Relaxed structures from a DFT study of gaseous RuCpCl(CO); name: carbonylchloro(cyclopentadienyl)ruthenium

They can include metastable forms and fragments. An ion may have rearranged or come apart. Learned potentials proposed many of the starting structures.

The neutral form of RuCpCl(CO) (6 C, 1 Cl, 5 H, 1 O and 1 Ru atoms, singlet), relaxed in ωB97X-D3(BJ):
14
pbc="F F F"
Ru 0.841 -0.403 0.276
C -1.058 0.361 0.869
C -1.3 -0.933 0.268
C -0.846 -0.891 -1.06
C -0.312 0.43 -1.314
C -0.519 1.216 -0.14
H -1.313 0.65 1.888
H -1.685 -1.811 0.787
H -0.815 -1.731 -1.754
H 0.105 0.78 -2.257
H -0.254 2.266 -0.016
Cl 1.97 -2.348 0.619
C 2.227 0.79 0.781
O 2.96 1.624 1.052

The cation of RuCpCl(CO) (6 C, 1 Cl, 5 H, 1 O and 1 Ru atoms, charge +1, doublet), relaxed in ωB97X-D3(BJ):
14
pbc="F F F"
Ru 0.909 -0.391 0.115
C -0.93 0.526 0.818
C -1.195 -0.837 0.464
C -0.945 -0.995 -0.933
C -0.47 0.255 -1.434
C -0.479 1.203 -0.355
H -1.054 0.957 1.812
H -1.517 -1.624 1.149
H -1.028 -1.924 -1.499
H -0.142 0.453 -2.455
H -0.195 2.253 -0.434
Cl 2.222 -2.054 -0.418
C 2.095 0.755 1.263
O 2.729 1.423 1.907

The anion of RuCpCl(CO) (6 C, 1 Cl, 5 H, 1 O and 1 Ru atoms, charge -1, doublet), relaxed in ωB97X-D3(BJ):
14
pbc="F F F"
Ru 0.934 -0.342 0.31
C -1.137 0.353 0.866
C -1.303 -0.928 0.266
C -0.843 -0.865 -1.083
C -0.374 0.455 -1.341
C -0.528 1.203 -0.121
H -1.427 0.639 1.877
H -1.674 -1.824 0.765
H -0.804 -1.704 -1.779
H 0.01 0.833 -2.287
H -0.299 2.262 0.007
Cl 2.043 -2.411 0.694
C 2.295 0.767 0.774
O 3.107 1.562 1.052
